Relaxed structures: CaSb on amorphous SiO2

The learned potential PET-MAD made the oxide and the electrode by melting and quenching. DFT then relaxed the atoms toward forces of 0.1 eV/Å.

A periodic stack of oxide and electrode (Ca17O68Sb16Si34), relaxed in r2SCAN:
135
Lattice="10.5 0 0 0 10.5 0 0 0 25.83" pbc="T T T"
O 4.921 2.035 0.159
Si 9.481 8.193 0.999
O 8.043 8.963 0.961
O 2.875 0.922 1.233
Si 6.528 9.455 1.216
Si 5.502 1.909 1.659
O 10.432 9.243 1.746
O 6.303 0.5 1.805
O 9.731 6.777 1.802
O 6.133 3.351 2.162
O 5.991 8.304 2.198
O 0.788 1.045 2.441
Si 2.376 1.401 2.747
O 4.218 2.225 2.775
O 1.749 6.638 2.798
O 3.872 4.977 2.88
Si 10.384 10.336 2.909
Si 0.166 6.333 3.084
Si 4.868 3.746 3.179
O 8.903 0.408 3.33
O 0.136 4.765 3.51
O 1.942 2.792 3.583
Si 3.073 6.216 3.648
O 4.103 7.454 3.697
Si 5.633 7.936 3.697
O 2.921 0.232 3.785
O 10.066 7.187 4.327
O 0.482 9.677 4.266
Si 0.655 3.466 4.355
O 9.791 2.585 4.517
O 6.58 6.844 4.46
O 5.854 9.301 4.554
Si 8.79 1.323 4.683
O 5.402 3.882 4.67
O 7.218 1.654 4.968
O 2.662 5.907 5.165
Si 3.202 0.198 5.361
O 4.369 1.352 5.583
Si 0.299 10.067 5.818
O 9.429 0.448 5.925
O 1.255 3.768 5.858
Si 10.03 7.158 5.943
Si 5.962 1.533 6.02
Si 6.885 6.742 6.073
Si 5.471 9.287 6.134
O 3.851 9.389 6.089
O 1.736 0.384 6.152
Si 5.211 4.159 6.276
O 8.466 6.898 6.365
Si 1.984 5.182 6.515
O 0.504 6.067 6.54
O 6.174 5.414 6.64
O 0.042 8.633 6.586
O 3.676 4.153 6.696
O 6.263 0.087 6.755
O 6.11 7.988 6.824
O 5.955 2.847 6.945
Ca 2.327 2.412 7.756
Ca 7.412 10.248 8.798
Sb 2.194 5.422 9.145
Sb 10.454 1.142 9.276
Ca 0.543 8.349 9.355
Sb 4.266 0.389 9.539
Sb 7.996 2.308 10.39
Ca 4.978 3.423 10.431
Sb 7.947 7.802 10.663
Ca 9.706 5.096 10.806
Ca 4.151 7.521 11.046
Ca 2.143 0.917 11.563
Ca 9.497 10.334 11.858
Ca 6.151 10.302 12.133
Sb 1.344 8.388 12.433
Sb 5.029 5.122 13.183
Sb 4.444 1.954 13.491
Ca 7.493 3.115 13.53
Ca 8.682 7.657 13.993
Sb 0.328 1.61 14.118
Sb 10.291 4.47 14.176
Sb 5.344 8.055 14.159
Ca 2.427 6.286 14.506
Sb 8.222 0.317 14.567
Ca 2.895 10.011 14.811
Ca 5.789 5.648 16.175
Sb 0.501 8.589 16.256
Sb 4.207 2.165 16.354
Sb 8.797 4.471 16.657
Ca 0.867 2.375 17.035
Sb 3.078 4.608 17.111
Ca 7.226 1.62 17.168
Ca 0.671 6.123 18.137
Si 0.311 9.47 18.567
O 7.709 0.371 18.78
O 0.428 0.672 18.87
O 6.904 8.329 19.213
O 1.624 9.014 19.468
O 9.5 9.01 19.462
Si 7.954 9.574 19.615
O 5.252 6.205 19.756
O 2.636 6.671 19.827
O 4.316 8.656 19.935
O 1.123 2.789 20.143
Si 5.69 7.76 20.1
Si 2.764 8.271 20.263
Si 0.581 1.263 20.379
O 3.36 4.2 20.477
Si 3.851 5.734 20.454
Si 1.97 3.741 21.164
O 7.704 9.795 21.234
O 9.788 1.145 21.403
O 1.514 0.421 21.46
O 1.062 5.04 21.601
O 6.157 7.769 21.656
O 2.528 8.313 21.874
O 3.991 6.178 22.029
Si 6.963 8.967 22.387
Si 0.253 0.399 22.548
O 2.294 2.932 22.515
Si 3.196 7.27 22.934
Si 0.787 5.592 23.135
O 10.075 6.674 23.077
O 10.373 9.435 23.103
O 5.872 9.867 23.194
O 8.033 8.332 23.431
O 2.057 6.42 23.718
Si 9.608 8.116 23.707
O 0.482 1.464 23.765
Si 1.42 2.796 23.876
O 0.601 4.216 24.024
O 4.067 8.104 24.005
Si 4.803 9.509 24.358
O 3.688 0.18 24.589
O 2.475 2.548 25.064
O 9.904 7.993 25.288
Si 3.452 1.397 25.641
O 5.651 9.352 25.714
